Relaxed structures: Pm-3m LaB6(111) on F-43m AlAs(110)

4 cells of LaB6(111) on 5 of AlAs(110), with [10-1] along [001]; the film is strained by −1.4% and −3.4% in the plane and +1.8% along its normal. The learned potential PET-MAD placed the film on the substrate, for up to three pairs of terminations. DFT then relaxed up to 6 Å on each side of the interface, with the rest of the substrate held and the rest of the film rigid, and the same atoms of each slab alone.

The interface (45 Al, 45 As, 120 B and 20 La atoms), relaxed in r2SCAN+rVV10:
230
Lattice="0 5.6672 0 -20.0365 0 0 0 0 43.2" pbc="T T F"
As -18.037 4.08 7.202
As -14.03 4.08 7.202
As -10.022 4.08 7.202
As -6.015 4.08 7.202
As -2.008 4.08 7.202
Al -16.033 5.238 7.882
Al -12.025 5.238 7.882
Al -8.018 5.238 7.882
Al -4.011 5.238 7.882
Al -0.003 5.238 7.882
Al -18.032 2.849 9.324
Al -14.025 2.849 9.324
Al -10.018 2.849 9.324
Al -6.01 2.849 9.324
Al -2.003 2.849 9.324
As -16.03 1.425 9.438
As -12.023 1.425 9.438
As -8.015 1.425 9.438
As -4.008 1.425 9.438
As -0.001 1.425 9.438
As -18.032 4.222 11.401
As -14.025 4.222 11.401
As -10.017 4.222 11.401
As -6.01 4.222 11.401
As -2.003 4.222 11.401
Al -16.028 5.653 11.441
Al -12.02 5.653 11.441
Al -8.013 5.653 11.441
Al -4.006 5.653 11.441
Al 0.002 5.653 11.441
As -16.029 1.417 13.424
As -12.022 1.417 13.424
As -8.015 1.417 13.424
As -4.007 1.417 13.424
As 0 1.417 13.424
Al -18.033 2.834 13.424
Al -14.026 2.834 13.424
Al -10.018 2.834 13.424
Al -6.011 2.834 13.424
Al -2.004 2.834 13.424
Al -16.029 0 15.427
Al -12.022 0 15.427
Al -8.015 0 15.427
Al -4.007 0 15.427
Al 0 0 15.427
As -18.033 4.25 15.427
As -14.026 4.25 15.427
As -10.018 4.25 15.427
As -6.011 4.25 15.427
As -2.004 4.25 15.427
As -16.029 1.417 17.431
As -12.022 1.417 17.431
As -8.015 1.417 17.431
As -4.007 1.417 17.431
As 0 1.417 17.431
Al -18.033 2.834 17.431
Al -14.026 2.834 17.431
Al -10.018 2.834 17.431
Al -6.011 2.834 17.431
Al -2.004 2.834 17.431
Al -20.017 0.008 19.439
Al -7.997 0 19.421
As -18.033 4.213 19.438
As -14.009 4.202 19.448
As -10.015 4.265 19.411
As -5.978 4.299 19.443
As -1.997 4.304 19.399
Al -16.035 5.59 19.391
Al -12.008 5.646 19.434
Al -3.992 0.083 19.486
As -7.996 1.581 21.298
Al -14.064 2.552 21.275
As -16.071 1.224 21.446
As -20.008 1.425 21.436
Al -17.996 2.766 21.42
Al -10.049 2.884 21.421
Al -1.916 2.949 21.426
As -11.973 1.32 21.494
As -3.969 1.61 21.461
Al -6 2.995 21.524
Al -3.964 0.068 23.348
As -13.935 3.794 23.327
Al -8.31 0.477 23.374
As -9.955 4.294 23.429
As -1.897 4.374 23.391
Al -15.713 5.448 23.436
Al -19.926 0.153 23.547
As -17.949 4.073 23.49
As -6.058 4.513 23.499
Al -12.139 5.45 23.471
B -19.654 1.538 25.257
B -18.214 2.536 25.346
B -9.659 3.275 25.27
B -14.596 4.405 25.341
B -14.771 0.439 25.36
B -9.589 1.554 25.393
B -4.785 4.486 25.428
B -4.541 0.501 25.539
B -8.209 2.391 25.533
B -3.226 5.224 25.498
B -13.203 5.449 25.472
B -19.757 3.142 25.585
La -12.5 2.461 25.828
La -2.508 2.486 25.838
La -7.512 5.225 26.137
La -17.558 5.322 26.098
B -10.311 0.435 26.379
B -0.311 0.458 26.371
B -15.38 1.575 26.386
B -5.311 1.627 26.417
B -6.845 2.434 26.449
B -16.873 2.496 26.367
B -15.336 3.315 26.371
B -10.332 4.364 26.416
B -11.861 5.291 26.429
B -1.848 5.252 26.431
B -5.353 3.342 26.472
B -0.345 4.367 26.466
B -11.301 0.49 27.848
B -1.33 0.501 27.848
B -16.388 1.624 27.838
B -14.844 2.439 27.832
B -16.33 3.35 27.834
B -6.303 1.56 27.884
B -4.829 2.48 27.893
B -6.369 3.283 27.908
B -11.349 4.407 27.859
B -1.349 4.435 27.881
B -9.833 5.245 27.876
B -19.868 5.298 27.876
La -14.158 5.299 28.213
La -4.174 5.307 28.339
La -9.182 2.417 28.372
La -19.199 2.452 28.371
B -17.034 0.511 28.889
B -7.003 0.464 28.899
B -12.007 1.582 28.875
B -2.002 1.597 28.878
B -13.53 2.44 28.854
B -3.514 2.463 28.891
B -12.023 3.316 28.884
B -2.007 3.328 28.9
B -17.013 4.439 28.874
B -7.02 4.393 28.927
B -18.546 5.291 28.887
B -8.527 5.268 28.897
B -18.038 0.488 30.319
B -8.02 0.481 30.326
B -13.035 1.575 30.303
B -3.015 1.587 30.32
B -11.522 2.45 30.319
B -1.497 2.453 30.323
B -13.04 3.311 30.305
B -3.009 3.319 30.324
B -18.03 4.417 30.315
B -8.027 4.418 30.339
B -16.522 5.295 30.32
B -6.511 5.279 30.34
La -15.874 2.45 30.836
La -5.856 2.45 30.836
La -10.865 5.284 30.836
La -0.847 5.284 30.836
B -13.718 0.471 31.324
B -3.699 0.471 31.324
B -18.703 1.592 31.333
B -8.685 1.592 31.333
B -10.198 2.469 31.327
B -0.18 2.469 31.327
B -18.727 3.305 31.324
B -8.709 3.305 31.324
B -13.694 4.425 31.333
B -3.676 4.425 31.333
B -15.207 5.303 31.327
B -5.189 5.303 31.327
B -14.712 0.482 32.778
B -4.694 0.482 32.778
B -19.72 1.59 32.772
B -9.702 1.59 32.772
B -18.213 2.453 32.779
B -8.194 2.453 32.779
B -19.721 3.315 32.778
B -9.703 3.315 32.778
B -14.711 4.423 32.772
B -4.693 4.423 32.772
B -13.204 5.286 32.779
B -3.185 5.286 32.779
La -12.536 2.456 33.257
La -2.518 2.456 33.257
La -17.546 5.29 33.257
La -7.527 5.29 33.257
B -10.38 0.475 33.781
B -0.362 0.475 33.781
B -15.39 1.6 33.784
B -5.372 1.6 33.784
B -16.883 2.456 33.777
B -6.865 2.456 33.777
B -15.389 3.309 33.781
B -5.371 3.309 33.781
B -10.381 4.433 33.784
B -0.363 4.433 33.784
B -11.874 5.289 33.777
B -1.855 5.289 33.777
B -11.375 0.469 35.255
B -1.356 0.469 35.255
B -16.384 1.613 35.259
B -6.366 1.613 35.259
B -14.909 2.455 35.263
B -4.891 2.455 35.263
B -16.384 3.303 35.255
B -6.365 3.303 35.255
B -11.375 4.447 35.259
B -1.357 4.447 35.259
B -19.918 5.289 35.263
B -9.9 5.289 35.263
La -19.237 2.459 35.621
La -9.218 2.459 35.621
La -14.227 5.292 35.621
La -4.209 5.292 35.621
B -13.493 2.455 36.049
B -3.475 2.455 36.049
B -18.502 5.289 36.049
B -8.484 5.289 36.049
B -17.116 0.42 36.052
B -7.098 0.42 36.052
B -12.102 1.66 36.055
B -2.084 1.66 36.055
B -12.107 3.254 36.052
B -2.089 3.254 36.052
B -17.112 4.494 36.055
B -7.093 4.494 36.055

The strained slab of Pm-3m LaB6(111) alone (120 B and 20 La atoms), relaxed in r2SCAN+rVV10:
140
Lattice="0 5.6672 0 -20.0365 0 0 0 0 24" pbc="T T F"
B -14.836 0.044 6.719
B -4.818 0.044 6.718
B -19.845 1.275 6.718
B -9.827 1.274 6.718
B -18.455 2.076 6.722
B -8.437 2.076 6.722
B -19.845 2.878 6.719
B -9.827 2.878 6.719
B -14.836 4.108 6.718
B -4.818 4.108 6.718
B -13.446 4.91 6.722
B -3.428 4.91 6.722
La -12.725 2.076 7.2
La -2.707 2.076 7.199
La -17.734 4.91 7.199
La -7.716 4.91 7.199
B -10.55 0.102 7.573
B -0.531 0.103 7.573
B -15.559 1.216 7.572
B -5.541 1.216 7.572
B -17.057 2.076 7.564
B -7.039 2.076 7.564
B -15.559 2.936 7.573
B -5.541 2.936 7.573
B -10.55 4.05 7.572
B -0.532 4.05 7.572
B -12.048 4.91 7.564
B -2.03 4.91 7.564
B -11.561 0.11 9.024
B -1.543 0.11 9.024
B -16.57 1.209 9.023
B -6.552 1.208 9.023
B -15.055 2.076 9.03
B -5.037 2.076 9.03
B -16.57 2.944 9.024
B -6.552 2.944 9.024
B -11.561 4.042 9.023
B -1.543 4.042 9.023
B -10.046 4.91 9.03
B -0.028 4.91 9.03
La -19.414 2.076 9.577
La -9.395 2.076 9.577
La -14.404 4.91 9.577
La -4.386 4.91 9.577
B -17.24 0.114 10.059
B -7.222 0.114 10.059
B -12.23 1.204 10.061
B -2.212 1.204 10.06
B -13.75 2.076 10.055
B -3.732 2.076 10.055
B -12.231 2.948 10.059
B -2.212 2.948 10.059
B -17.24 4.037 10.06
B -7.221 4.037 10.06
B -18.759 4.91 10.055
B -8.741 4.91 10.055
B -18.253 0.11 11.489
B -8.235 0.11 11.489
B -13.247 1.207 11.49
B -3.228 1.207 11.49
B -11.73 2.078 11.495
B -1.712 2.078 11.495
B -13.244 2.944 11.489
B -3.226 2.944 11.489
B -18.256 4.041 11.49
B -8.237 4.041 11.49
B -16.739 4.911 11.495
B -6.721 4.911 11.495
La -16.088 2.076 12.012
La -6.07 2.076 12.012
La -11.079 4.909 12.012
La -1.061 4.909 12.012
B -13.932 0.097 12.5
B -3.913 0.097 12.5
B -18.917 1.217 12.51
B -8.899 1.217 12.51
B -10.412 2.094 12.503
B -0.394 2.094 12.503
B -18.941 2.93 12.5
B -8.922 2.93 12.5
B -13.908 4.051 12.51
B -3.89 4.051 12.51
B -15.421 4.928 12.503
B -5.403 4.928 12.503
B -19.934 1.215 13.948
B -9.916 1.215 13.948
B -14.925 4.049 13.948
B -4.907 4.049 13.948
B -14.926 0.107 13.955
B -4.907 0.107 13.955
B -18.427 2.078 13.956
B -8.408 2.078 13.956
B -19.935 2.941 13.955
B -9.917 2.941 13.955
B -13.418 4.912 13.956
B -3.399 4.912 13.956
La -12.75 2.081 14.433
La -2.732 2.081 14.433
La -17.759 4.915 14.433
La -7.741 4.915 14.433
B -10.594 0.101 14.957
B -0.576 0.101 14.957
B -15.604 1.225 14.96
B -5.586 1.225 14.96
B -17.097 2.081 14.953
B -7.079 2.081 14.953
B -15.603 2.934 14.957
B -5.585 2.934 14.957
B -10.595 4.059 14.96
B -0.577 4.059 14.96
B -12.088 4.915 14.953
B -2.069 4.915 14.953
B -11.588 0.095 16.432
B -1.57 0.095 16.432
B -16.598 1.239 16.436
B -6.58 1.239 16.436
B -15.123 2.081 16.44
B -5.105 2.081 16.44
B -16.598 2.928 16.432
B -6.579 2.928 16.432
B -11.589 4.072 16.436
B -1.571 4.072 16.436
B -10.114 4.914 16.44
B -0.095 4.914 16.44
La -19.451 2.084 16.797
La -9.432 2.084 16.797
La -14.441 4.918 16.797
La -4.423 4.918 16.797
B -17.33 0.045 17.229
B -7.312 0.045 17.229
B -12.316 1.286 17.231
B -2.298 1.286 17.231
B -13.707 2.081 17.225
B -3.688 2.081 17.225
B -12.321 2.879 17.229
B -2.303 2.879 17.229
B -17.326 4.119 17.231
B -7.307 4.119 17.231
B -18.716 4.914 17.225
B -8.698 4.914 17.225
